Relaxed structures from a DFT study of the asymmetric 46.8° grain boundary (1 -12 8)/(14 -3 2) (Σ19) in L12 Al3Sc

They can include metastable forms and reference structures, such as a clean host or a free molecule. Learned potentials proposed many of the starting structures, and made any amorphous part.

A form of the boundary (315 Al and 105 Sc atoms), relaxed in r2SCAN:
420
Lattice="14.7345 0 0.0043 -5.6671 16.3857 0.0053 2.4427 9.3577 30.4069" pbc="T T T"
Al 0 0 0
Al -2.834 8.193 0
Sc 7.374 2.026 0.135
Al 4.535 10.244 0.073
Al -2.842 12.267 0.276
Al 0.025 4.076 0.399
Sc 7.368 6.122 0.406
Al 4.54 14.313 0.355
Al -0.001 8.154 0.614
Sc 7.36 10.197 0.59
Al -2.836 16.346 0.6
Al 10.206 1.989 0.684
Al 10.2 6.08 0.944
Al -0.009 12.236 0.875
Sc 7.369 14.26 0.914
Al 2.838 4.028 0.973
Al 2.83 8.099 1.181
Al 10.182 10.163 1.23
Al -0.001 16.297 1.169
Sc 13.041 1.977 1.294
Al 2.822 12.209 1.385
Al 5.675 3.981 1.457
Al -4.539 14.232 1.51
Sc -1.699 6.041 1.587
Al 5.656 8.08 1.679
Al 2.857 16.253 1.681
Al 8.504 3.941 1.948
Sc -1.719 10.109 1.886
Al 5.664 12.152 1.896
Al 1.141 1.942 1.966
Sc -1.716 14.19 2.139
Al 8.474 8.07 2.211
Al 5.688 16.239 2.24
Al 1.144 5.992 2.271
Al 1.116 10.085 2.428
Al 8.471 12.092 2.45
Sc 3.98 1.856 2.526
Al 11.307 3.917 2.508
Al 1.137 14.13 2.738
Sc 3.981 5.949 2.816
Al 11.289 8.014 2.83
Al 8.514 16.224 2.82
Al 6.837 1.809 2.928
Sc 3.95 10.049 2.855
Al -3.416 12.076 3.097
Al 6.793 5.938 3.237
Sc 3.998 14.112 3.224
Al -0.553 3.901 3.258
Al -3.398 16.147 3.449
Al -0.587 7.95 3.459
Al 6.764 9.981 3.476
Sc 9.626 1.758 3.564
Sc 9.565 5.901 3.708
Al -0.582 12.07 3.739
Al 6.799 14.127 3.698
Al 2.325 3.888 3.913
Al -0.539 16.024 4.026
Al 12.47 1.768 4.123
Al 2.293 7.951 4.096
Sc 9.572 9.988 4.076
Al 2.269 12.002 4.233
Al 5.166 3.763 4.337
Al 12.363 5.849 4.314
Sc 9.58 13.984 4.275
Al 5.148 7.973 4.529
Al 2.339 15.944 4.528
Al 7.942 3.768 4.725
Al -2.375 9.932 4.704
Al 5.055 11.937 4.681
Sc 0.615 1.823 4.916
Al -2.29 13.976 5.036
Al 7.791 7.982 5.108
Sc 0.56 5.892 5.184
Sc 0.5 9.896 5.227
Al 7.818 11.866 5.216
Al 5.063 16.043 5.171
Al 10.69 3.722 5.275
Al -2.063 17.945 5.43
Al 3.497 9.847 5.606
Al 7.917 16.022 5.594
Al 10.508 7.799 5.662
Sc 0.847 17.877 5.652
Sc 0.619 13.948 5.759
Al 10.754 11.901 5.904
Sc 6.319 5.765 6.038
Al 3.46 6.189 5.955
Al -1.513 7.733 6.101
Al -4.109 15.783 6.111
Al 3.48 13.834 6.207
Sc 6.289 13.811 6.401
Al 9.168 5.49 6.55
Al -1.276 11.878 6.596
Al 12.313 4.949 6.79
Al 2.58 3.739 6.852
Al 8.843 2.447 6.994
Al 2.048 11.498 7.048
Sc 6.194 18.1 6.959
Al 5.265 3.27 7.146
Al 14.693 3.925 7.079
Al 9.1 13.645 7.062
Al 8.753 10.312 7.224
Sc 5.783 10.749 7.173
Sc 11.574 9.713 7.521
Al 5.143 8.012 7.73
Al 2.172 16.128 7.659
Al -0.616 16.654 7.718
Al 8.832 17.757 7.733
Sc 2.276 8.572 7.791
Al -0.391 9.387 7.939
Al -3.248 17.485 7.857
Sc 8.098 7.602 8.048
Al 4.947 15.697 8.075
Al 10.959 6.971 8.251
Al 7.678 15.385 8.325
Al 1.734 5.817 8.423
Al -0.988 14.029 8.438
Al 10.999 14.786 8.507
Sc 13.777 6.448 8.553
Al 1.724 13.572 8.649
Al 7.442 4.815 8.668
Sc 4.528 5.362 8.706
Al 4.58 13.037 8.707
Sc 10.364 4.195 8.873
Al 10.324 11.963 8.937
Al 7.401 12.463 8.851
Al 13.148 3.622 9.2
Al -1.566 11.418 9.297
Al 4.023 10.259 9.447
Sc 1.199 18.41 9.355
Sc 1.255 3.143 9.464
Al 1.232 10.851 9.505
Al 4.066 17.839 9.51
Al -1.618 19.01 9.5
Al 6.895 9.705 9.563
Al 9.761 9.177 9.739
Al 12.57 8.621 9.993
Sc 6.877 17.36 9.973
Al 0.699 8.071 10.142
Al 9.759 16.791 10.078
Al 3.499 7.53 10.188
Al 0.644 15.685 10.188
Sc -2.125 16.263 10.19
Al 6.343 6.949 10.307
Sc 3.419 15.152 10.414
Al 9.172 6.39 10.453
Al 6.245 14.594 10.524
Sc 9.125 14.072 10.632
Al 11.993 5.827 10.691
Al 12.004 13.517 10.797
Al 14.847 5.307 10.882
Al 5.796 4.223 11.047
Al 2.94 4.775 10.996
Sc 0.081 12.98 11.033
Al 8.582 3.662 11.13
Al 2.923 12.414 11.078
Sc 5.746 11.844 11.178
Al 8.582 11.322 11.28
Al 5.709 19.496 11.387
Sc 11.403 10.789 11.475
Al 8.579 18.959 11.607
Al -0.47 10.218 11.68
Sc 2.392 9.67 11.815
Al -0.435 17.866 11.799
Al -3.298 18.387 11.75
Al 5.206 9.112 11.881
Al 2.342 17.323 11.887
Sc 8.033 8.576 12.008
Al 5.143 16.744 12.097
Al 10.852 8.012 12.203
Al 8.015 16.189 12.283
Sc 13.692 7.469 12.373
Al 10.861 15.636 12.413
Al 1.805 6.925 12.53
Al -1.027 15.119 12.539
Sc 4.643 6.379 12.62
Al 7.464 5.826 12.731
Al 1.784 14.58 12.664
Al 4.611 14.004 12.792
Sc 10.271 5.263 12.926
Al 7.443 13.463 12.91
Al 13.108 4.718 13.104
Al 10.271 12.916 13.053
Al -1.623 12.37 13.232
Sc 1.237 4.174 13.251
Al 1.236 11.819 13.377
Al -1.581 20.017 13.358
Al 4.075 11.272 13.491
Sc 1.249 19.472 13.483
Al 6.897 10.72 13.606
Al 4.046 18.912 13.644
Al 9.713 10.174 13.75
Sc 6.86 18.35 13.803
Al 12.548 9.626 13.915
Al 9.719 17.804 13.964
Al 0.663 9.08 14.063
Sc -2.161 17.267 14.093
Al 3.52 8.535 14.192
Al 0.672 16.732 14.223
Al 6.339 7.987 14.317
Sc 3.484 16.172 14.362
Al 9.153 7.43 14.47
Al 6.31 15.612 14.514
Al 11.972 6.878 14.631
Sc 9.147 15.062 14.651
Al 14.818 6.335 14.773
Al 11.994 14.521 14.785
Al 2.947 5.793 14.909
Sc 0.103 13.982 14.928
Al 5.774 5.238 15.043
Al 2.933 13.433 15.078
Al 8.593 4.685 15.201
Sc 5.759 12.878 15.201
Al 8.586 12.323 15.324
Al 5.745 20.519 15.359
Sc 11.416 11.774 15.474
Al 8.572 19.964 15.493
Al -0.475 11.236 15.617
Al -3.299 19.422 15.629
Sc 2.372 10.695 15.751
Al -0.453 18.879 15.772
Al 5.209 10.144 15.888
Al 2.366 18.327 15.933
Sc 8.035 9.584 16.04
Al 5.18 17.77 16.086
Al 10.847 9.024 16.179
Al 7.999 17.222 16.21
Sc 13.68 8.489 16.309
Al 10.856 16.676 16.339
Al 1.8 7.952 16.438
Al -1.029 16.13 16.487
Sc 4.659 7.407 16.6
Al 1.806 15.582 16.652
Al 7.473 6.844 16.759
Al 4.622 15.036 16.796
Sc 10.27 6.284 16.919
Al 7.444 14.484 16.911
Al 13.1 5.739 17.044
Al 10.283 13.937 17.026
Al 13.142 13.387 17.171
Sc 10.282 21.582 17.151
Al 1.248 12.84 17.35
Al -1.589 21.038 17.299
Al 4.076 12.294 17.492
Sc 1.248 20.493 17.476
Al 6.908 11.752 17.61
Al 9.735 11.177 17.738
Al 4.055 19.93 17.671
Sc 6.876 19.377 17.782
Al 12.546 10.637 17.864
Al 9.713 18.831 17.872
Al 0.658 10.12 17.989
Sc -2.173 18.287 18.029
Al 3.504 9.568 18.12
Al 0.667 17.744 18.2
Al 6.376 9.012 18.305
Sc 3.486 17.18 18.394
Al 9.177 8.433 18.515
Al 6.313 16.644 18.521
Al 11.954 7.89 18.603
Sc 9.127 16.086 18.587
Al 14.817 7.369 18.652
Al 11.989 15.538 18.723
Al 2.94 6.798 18.795
Sc 0.116 14.967 18.927
Al 5.81 6.26 19.015
Al 2.937 14.434 19.122
Sc 5.773 13.913 19.224
Al 8.596 13.342 19.324
Al 2.937 22.095 19.272
Sc 11.438 12.777 19.37
Al 8.579 20.982 19.406
Al 5.723 21.533 19.355
Al -3.328 20.45 19.52
Al -0.485 12.239 19.606
Al -0.474 19.929 19.711
Sc 2.394 11.685 19.77
Al 5.274 11.163 19.879
Al 2.347 19.367 19.949
Sc 8.1 10.604 19.988
Al 5.175 18.808 20.095
Sc 13.644 9.493 20.212
Al 10.875 10.071 20.214
Al 8.02 18.226 20.214
Al 1.76 8.966 20.324
Al 10.82 17.685 20.26
Sc 4.642 8.396 20.429
Al -1.051 17.135 20.409
Al 1.758 16.579 20.663
Al 4.624 16.052 20.839
Al 13.137 6.746 20.902
Al 7.453 7.918 20.892
Al 10.287 14.905 20.897
Sc 10.264 22.614 20.938
Sc 10.32 7.346 21.047
Al 7.496 15.498 20.955
Al 13.085 14.338 21.106
Al -1.629 22.134 21.202
Al 1.195 13.794 21.466
Sc 1.155 21.562 21.529
Al 4.118 13.293 21.551
Al 6.939 12.72 21.695
Sc 6.991 20.394 21.696
Al 4.077 20.942 21.734
Al 9.795 12.185 21.753
Sc -2.258 19.308 21.849
Al 0.52 10.97 21.895
Al 12.507 11.727 21.964
Al 9.785 19.94 21.979
Al 3.841 10.372 22.077
Al 0.56 18.785 22.151
Al 6.572 10.06 22.327
Sc 3.421 18.155 22.355
Al 14.767 8.271 22.546
Al 11.91 16.369 22.463
Sc 9.243 17.185 22.611
Al 2.687 7.999 22.669
Al 12.135 9.102 22.684
Al 9.347 9.628 22.743
Al 6.375 17.744 22.672
Sc -0.055 16.043 22.881
Sc 5.736 15.007 23.229
Al 2.766 15.445 23.178
Al 2.419 12.111 23.34
Al -3.174 21.831 23.324
Al 6.254 22.486 23.257
Sc 5.325 7.657 23.443
Al 9.471 14.258 23.354
Al 2.676 23.309 23.408
Al -0.794 20.807 23.612
Al 8.939 22.017 23.551
Al 12.795 13.878 23.806
Al 2.351 20.267 23.852
Sc 5.23 11.945 24.001
Al 8.039 11.923 24.195
Al 15.628 9.973 24.291
Al 13.032 18.023 24.301
Al 8.059 19.568 24.447
Sc 5.2 19.992 24.364
Al 0.765 13.856 24.499
Sc 10.9 11.808 24.643
Sc 10.672 7.88 24.75
Al 1.011 17.957 24.741
Al 3.602 9.734 24.809
Al 8.022 15.91 24.796
Al 13.582 7.811 24.972
Al 0.829 22.035 25.128
Al 6.456 9.713 25.231
Al 3.701 13.891 25.187
Sc 11.019 15.86 25.175
Sc 10.959 19.864 25.218
Al 3.728 17.774 25.294
Al 13.809 11.78 25.366
Sc 10.904 23.934 25.487
Al 6.464 13.819 25.721
Al 13.894 15.824 25.698
Al 3.577 21.988 25.678
Al 9.18 9.812 25.874
Al 6.371 17.783 25.873
Sc 1.939 11.773 26.127
Al -0.844 19.907 26.088
Al 6.353 21.994 26.065
Al 9.25 13.755 26.169
Sc 1.947 15.768 26.326
Al 9.226 17.805 26.306
Al -0.951 23.988 26.279
Al 12.058 9.732 26.377
Al 9.194 21.869 26.49
Al 4.72 11.629 26.704
Al 12.101 13.686 26.663
Sc 1.954 19.855 26.694
Sc 1.892 23.999 26.838
Al 4.755 15.775 26.926
Al 12.106 17.807 26.943
Al 14.917 9.609 26.954
Al 12.072 21.855 27.145
Sc 7.52 11.644 27.179
Al 4.726 19.819 27.165
Al 14.935 13.68 27.305
Sc 7.569 15.707 27.547
Al 4.682 23.947 27.474
Al 3.005 9.533 27.582
Al 0.23 17.742 27.572
Sc 7.538 19.807 27.586
Al 10.382 11.627 27.664
Al 0.212 21.839 27.894
Sc 7.539 23.9 27.876
Al 3.047 13.665 27.952
Al 10.403 15.672 27.974
Al 10.374 19.764 28.131
Al 5.831 9.517 28.162
Al 3.045 17.687 28.192
Sc 13.235 11.566 28.263
Al 10.378 23.815 28.436
Al 5.855 13.605 28.507
Sc 13.238 15.647 28.516
Al 3.015 21.816 28.455
Al 8.662 9.503 28.721
Al 5.863 17.676 28.724
Sc 13.218 19.715 28.816
Al 16.058 11.524 28.892
Al 5.844 21.775 28.945
Al 8.697 13.547 29.017
Sc -1.522 23.779 29.108
Al 11.52 9.46 29.233
Al 1.337 15.593 29.172
Al 8.689 17.657 29.221
Al 8.681 21.728 29.429
Sc 4.15 11.496 29.488
Al 11.528 13.52 29.528
Al 1.319 19.677 29.458
Al 1.313 23.767 29.718
Al 14.355 9.41 29.803
Sc 4.159 15.559 29.813
Al 11.52 17.602 29.788
Al 6.978 11.443 30.047
Sc 4.151 19.634 29.996
Al 11.494 21.68 30.003
Al 14.361 13.489 30.126
Al 6.984 15.512 30.33
Sc 4.145 23.73 30.267

A form of the boundary (315 Al and 105 Sc atoms), relaxed in r2SCAN:
420
Lattice="14.7345 0 0.0046 -5.6671 16.3857 0.0003 2.4271 9.2821 30.3584" pbc="T T T"
Al 0 0 0
Al -2.834 8.193 0
Sc 7.372 2.031 0.139
Al 4.535 10.244 0.076
Al -2.837 12.266 0.272
Al 0.026 4.078 0.394
Sc 7.367 6.124 0.416
Al 4.54 14.309 0.359
Al 0.005 8.148 0.605
Sc 7.358 10.197 0.613
Al -2.834 16.347 0.594
Al 10.203 1.991 0.689
Al -0.005 12.234 0.864
Sc 7.37 14.263 0.912
Al 2.84 4.035 0.971
Al 10.197 6.078 0.952
Al 2.832 8.1 1.176
Al 10.185 10.164 1.233
Al -0.001 16.298 1.161
Sc 13.042 1.978 1.299
Al 2.822 12.203 1.384
Al 5.67 3.986 1.46
Al -4.536 14.23 1.504
Sc -1.697 6.036 1.579
Al 5.657 8.079 1.695
Al 2.856 16.251 1.682
Sc -1.71 10.105 1.872
Al 5.66 12.156 1.897
Al 1.143 1.939 1.962
Al 8.5 3.942 1.956
Sc -1.712 14.189 2.128
Al 8.472 8.069 2.219
Al 5.684 16.238 2.24
Al 1.149 5.993 2.266
Al 1.122 10.076 2.408
Al 8.485 12.095 2.447
Sc 3.98 1.857 2.521
Al 11.304 3.917 2.514
Al 1.136 14.131 2.727
Sc 3.984 5.958 2.83
Al 11.295 8.011 2.82
Al 8.518 16.22 2.814
Al 6.833 1.81 2.925
Sc 3.954 10.05 2.879
Al -3.406 12.071 3.085
Al 6.789 5.949 3.249
Sc 3.997 14.107 3.231
Al -0.55 3.897 3.255
Al -0.585 7.934 3.439
Al -3.394 16.144 3.438
Al 6.765 9.993 3.492
Sc 9.62 1.757 3.565
Sc 9.559 5.904 3.715
Al -0.58 12.066 3.716
Al 6.803 14.128 3.693
Al 2.326 3.884 3.92
Al -0.543 16.023 4.009
Al 12.466 1.761 4.122
Al 2.29 7.939 4.103
Sc 9.574 9.985 4.084
Al 2.25 12.009 4.223
Al 5.163 3.762 4.343
Al 12.361 5.847 4.308
Sc 9.595 13.981 4.268
Al 2.34 15.94 4.524
Al 5.108 7.974 4.569
Al 7.929 3.763 4.737
Al -2.365 9.922 4.684
Al 5.056 11.95 4.692
Sc 0.613 1.807 4.905
Al -2.28 13.966 5.023
Al 7.838 7.938 5.097
Sc 0.55 5.874 5.186
Sc 0.489 9.873 5.181
Al 7.886 11.911 5.204
Al 5.056 16.042 5.167
Al 10.68 3.715 5.276
Al -2.067 17.927 5.423
Al 10.547 7.788 5.646
Al 3.427 9.899 5.624
Al 7.913 16.004 5.583
Sc 0.837 17.858 5.643
Sc 0.597 13.963 5.745
Al 3.449 6.088 5.933
Al 10.786 11.9 5.902
Sc 6.301 5.788 6.05
Al -1.495 7.72 6.087
Al -4.111 15.764 6.099
Al 3.452 13.834 6.218
Sc 6.271 13.792 6.376
Al 9.155 5.48 6.541
Sc 6.156 10.079 6.522
Al -1.253 11.858 6.584
Al 12.314 4.933 6.778
Al 2.561 3.68 6.858
Al 8.869 2.362 6.965
Al 1.806 11.483 7.024
Sc 6.2 18.088 6.951
Al 5.259 3.249 7.129
Al 14.677 3.887 7.067
Al 9.089 13.628 7.066
Al 8.876 10.22 7.154
Sc 11.617 9.688 7.507
Al 2.162 16.099 7.645
Al -0.621 16.617 7.703
Al 8.83 17.719 7.723
Sc 2.259 8.511 7.757
Al 5.104 7.894 7.875
Al -0.374 9.374 7.917
Al -3.253 17.444 7.851
Sc 8.096 7.561 8.05
Al 4.927 15.677 8.058
Al 10.964 6.943 8.239
Al 7.644 15.361 8.29
Al 1.72 5.767 8.408
Al -0.99 14.001 8.433
Sc 13.774 6.418 8.541
Al 11.004 14.749 8.488
Al 7.429 4.77 8.646
Al 1.734 13.545 8.634
Sc 4.502 5.285 8.721
Al 7.334 12.317 8.704
Al 4.587 13.001 8.651
Sc 10.356 4.165 8.85
Al 10.329 11.917 8.901
Al 13.139 3.587 9.191
Al 4.067 10.218 9.329
Al -1.559 11.389 9.285
Sc 1.192 18.372 9.34
Sc 1.247 3.101 9.455
Al 6.856 9.664 9.477
Al 1.259 10.801 9.506
Al 4.061 17.813 9.503
Al -1.627 18.961 9.491
Al 9.768 9.135 9.715
Al 12.573 8.587 9.979
Sc 6.867 17.316 9.957
Al 0.7 8.036 10.122
Al 9.75 16.747 10.063
Al 3.485 7.485 10.176
Al 0.636 15.651 10.175
Sc -2.133 16.224 10.178
Al 6.331 6.894 10.299
Al 9.17 6.347 10.439
Sc 3.407 15.125 10.4
Al 6.224 14.55 10.482
Sc 9.1 14.018 10.574
Al 11.988 5.787 10.674
Al 11.997 13.479 10.778
Al 14.838 5.265 10.867
Al 5.787 4.175 11.041
Al 2.927 4.727 10.993
Al 2.93 12.373 11.04
Sc 0.091 12.942 11.013
Al 8.575 3.623 11.111
Sc 5.739 11.804 11.139
Al 8.562 11.271 11.216
Sc 11.393 10.752 11.448
Al 5.7 19.456 11.368
Al 8.57 18.914 11.592
Al -0.473 10.182 11.661
Al -3.308 18.34 11.738
Al 5.202 9.07 11.824
Sc 2.392 9.628 11.795
Al -0.441 17.822 11.787
Al 2.335 17.286 11.877
Sc 8.027 8.532 11.972
Al 5.139 16.701 12.082
Al 10.845 7.973 12.18
Al 8.006 16.141 12.258
Sc 13.689 7.431 12.352
Al 10.85 15.589 12.389
Al 1.797 6.886 12.518
Al -1.033 15.078 12.521
Sc 4.634 6.34 12.602
Al 1.78 14.54 12.649
Al 7.458 5.786 12.718
Al 4.607 13.963 12.765
Sc 10.264 5.222 12.905
Al 7.433 13.417 12.869
Al 10.257 12.874 13.017
Al 13.099 4.676 13.084
Sc 1.227 4.13 13.234
Al -1.629 12.329 13.208
Al -1.588 19.972 13.343
Al 1.232 11.78 13.357
Al 4.072 11.231 13.457
Sc 1.242 19.431 13.465
Al 6.889 10.676 13.566
Al 4.038 18.869 13.625
Al 9.704 10.133 13.718
Sc 6.853 18.307 13.784
Al 12.541 9.586 13.889
Al 9.71 17.757 13.943
Al 0.657 9.043 14.043
Sc -2.169 17.221 14.075
Al 3.513 8.494 14.169
Al 0.666 16.69 14.207
Al 6.333 7.946 14.288
Sc 3.48 16.127 14.347
Al 9.147 7.389 14.443
Al 6.302 15.57 14.493
Al 11.965 6.836 14.606
Sc 9.134 15.014 14.628
Al 14.812 6.296 14.75
Al 11.983 14.476 14.76
Al 2.94 5.751 14.889
Sc 0.095 13.941 14.911
Al 5.768 5.195 15.022
Al 2.926 13.393 15.062
Al 8.586 4.643 15.178
Sc 5.752 12.836 15.178
Al 8.578 12.278 15.295
Al 5.736 20.477 15.334
Sc 11.409 11.731 15.445
Al 8.564 19.921 15.468
Al -0.479 11.195 15.596
Al -3.308 19.376 15.607
Sc 2.37 10.658 15.728
Al -0.461 18.835 15.75
Al 5.202 10.102 15.864
Al 2.357 18.283 15.913
Sc 8.024 9.544 16.009
Al 10.838 8.982 16.149
Al 5.171 17.726 16.069
Al 7.991 17.178 16.188
Sc 13.673 8.451 16.281
Al 10.847 16.629 16.313
Al 1.794 7.915 16.413
Al -1.037 16.086 16.467
Sc 4.651 7.364 16.573
Al 1.8 15.539 16.638
Al 7.466 6.803 16.731
Al 4.615 14.995 16.791
Sc 10.262 6.241 16.892
Al 7.432 14.441 16.9
Al 13.092 5.7 17.013
Al 10.272 13.891 17
Al 13.133 13.342 17.148
Sc 10.277 21.541 17.122
Al 1.247 12.798 17.339
Al -1.595 20.995 17.272
Al 4.071 12.255 17.487
Sc 1.24 20.45 17.451
Al 6.897 11.709 17.591
Al 4.046 19.886 17.638
Al 9.724 11.132 17.708
Al 12.537 10.594 17.835
Al 9.707 18.786 17.839
Sc 6.87 19.332 17.754
Al 0.654 10.083 17.967
Sc -2.185 18.241 18.005
Al 3.498 9.531 18.098
Al 0.659 17.699 18.176
Al 6.365 8.971 18.275
Sc 3.477 17.139 18.385
Al 9.169 8.386 18.48
Al 6.302 16.602 18.532
Al 14.812 7.332 18.619
Al 11.945 7.85 18.569
Sc 9.112 16.044 18.561
Al 11.977 15.49 18.696
Al 2.934 6.758 18.765
Sc 0.111 14.92 18.909
Al 5.804 6.216 18.988
Al 2.942 14.401 19.14
Sc 5.765 13.867 19.217
Al 2.929 22.049 19.245
Sc 11.413 12.73 19.344
Al 8.574 13.299 19.316
Al 5.717 21.496 19.315
Al 8.577 20.944 19.363
Al -3.334 20.406 19.489
Al -0.493 12.193 19.579
Al -0.484 19.884 19.683
Sc 2.404 11.653 19.783
Al 5.28 11.122 19.875
Al 2.334 19.325 19.918
Sc 8.097 10.547 19.956
Al 5.173 18.777 20.058
Sc 13.637 9.448 20.178
Al 10.868 10.02 20.182
Al 10.804 17.636 20.234
Al 8.019 18.186 20.181
Al 1.754 8.925 20.293
Sc 4.637 8.356 20.4
Al -1.069 17.085 20.377
Al 1.736 16.537 20.642
Al 13.131 6.711 20.865
Al 7.443 7.859 20.853
Al 10.245 14.871 20.85
Al 4.648 16.008 20.879
Sc 10.257 22.571 20.901
Sc 10.312 7.3 21.017
Al 7.437 15.454 21.027
Al 13.063 14.283 21.071
Al -1.635 22.085 21.166
Al 1.175 13.755 21.455
Sc 1.148 21.507 21.507
Sc 7.002 20.386 21.635
Al 9.77 12.127 21.723
Al 6.917 12.67 21.706
Al 4.17 13.355 21.653
Al 4.075 20.902 21.71
Sc -2.27 19.253 21.816
Al 0.5 10.923 21.869
Al 12.494 11.671 21.924
Al 9.784 19.904 21.949
Al 3.86 10.31 22.067
Al 0.54 18.729 22.117
Al 6.577 9.994 22.298
Sc 3.408 18.111 22.306
Al 11.878 16.298 22.44
Al 14.757 8.228 22.506
Al 6.4 17.777 22.482
Al 2.674 7.952 22.634
Sc 9.245 17.161 22.599
Al 12.125 9.054 22.653
Al 9.342 9.573 22.711
Sc -0.113 15.984 22.849
Al 2.628 15.452 23.202
Al 6.245 22.423 23.228
Al 2.415 12.044 23.291
Al 9.698 14.188 23.333
Al -3.173 21.785 23.29
Sc 5.304 7.584 23.405
Al 2.635 23.31 23.392
Al 8.943 21.992 23.499
Al -0.81 20.739 23.578
Al 12.757 13.814 23.773
Sc 5.348 15.593 23.835
Al 2.349 20.192 23.815
Sc 5.233 11.88 23.98
Al 8.052 11.838 24.139
Al 15.615 9.907 24.257
Al 12.999 17.952 24.27
Sc 5.203 19.884 24.306
Al 8.055 19.584 24.423
Al 0.718 13.772 24.455
Sc 10.907 11.709 24.612
Sc 10.667 7.814 24.714
Al 8.077 15.773 24.733
Al 0.957 17.883 24.711
Al 3.591 9.667 24.774
Al 13.571 7.745 24.934
Al 0.824 21.957 25.08
Al 6.448 9.63 25.19
Al 3.618 13.76 25.153
Sc 11.015 15.799 25.176
Sc 10.954 19.797 25.17
Al 13.784 11.706 25.334
Al 3.666 17.733 25.26
Sc 10.891 23.865 25.452
Al 3.575 21.909 25.62
Al 6.448 13.722 25.665
Al 13.869 15.749 25.672
Al 9.164 9.731 25.832
Al 6.396 17.698 25.788
Al -0.857 19.824 26.049
Al 6.341 21.91 26.014
Sc 1.909 11.691 26.089
Al 9.254 13.662 26.133
Al -0.962 23.91 26.234
Al 12.048 9.649 26.347
Sc 1.93 15.687 26.273
Al 9.214 17.733 26.254
Al 9.178 21.788 26.436
Al 12.084 13.605 26.641
Sc 1.945 19.768 26.642
Al 4.701 11.544 26.664
Sc 1.884 23.915 26.791
Al 14.898 9.528 26.919
Al 4.739 15.679 26.864
Al 12.089 17.738 26.917
Sc 7.507 11.565 27.126
Al 4.715 19.723 27.108
Al 12.054 21.774 27.102
Al 14.91 13.601 27.271
Al 4.671 23.862 27.432
Al 2.986 9.452 27.542
Sc 7.55 15.621 27.478
Al 0.209 17.661 27.537
Sc 7.52 19.714 27.527
Al 10.368 11.541 27.63
Al 0.2 21.755 27.843
Sc 7.524 23.815 27.835
Al 3.019 13.576 27.909
Al 10.382 15.595 27.949
Al 5.82 9.434 28.116
Al 3.032 17.603 28.138
Al 10.355 19.679 28.091
Sc 13.216 11.483 28.229
Al 3.004 21.73 28.401
Al 10.361 23.732 28.395
Al 5.844 13.516 28.459
Sc 13.214 15.567 28.484
Al 8.648 9.421 28.675
Al 5.847 17.593 28.662
Sc 13.201 19.636 28.777
Al 16.04 11.442 28.852
Al 5.834 21.685 28.897
Al 8.682 13.469 28.973
Al 1.319 15.507 29.124
Sc -1.538 23.694 29.057
Al 11.505 9.374 29.196
Al 8.672 17.572 29.181
Sc 4.134 11.409 29.444
Al 1.307 19.593 29.405
Al 8.664 21.637 29.385
Al 11.509 13.438 29.492
Sc 4.146 15.475 29.743
Al 1.301 23.681 29.667
Al 14.338 9.325 29.762
Al 11.499 17.523 29.752
Sc 4.137 19.548 29.94
Al 6.964 11.363 29.997
Al 11.478 21.594 29.962
Al 14.341 13.406 30.085
Sc 4.132 23.641 30.218
Al 6.969 15.427 30.281
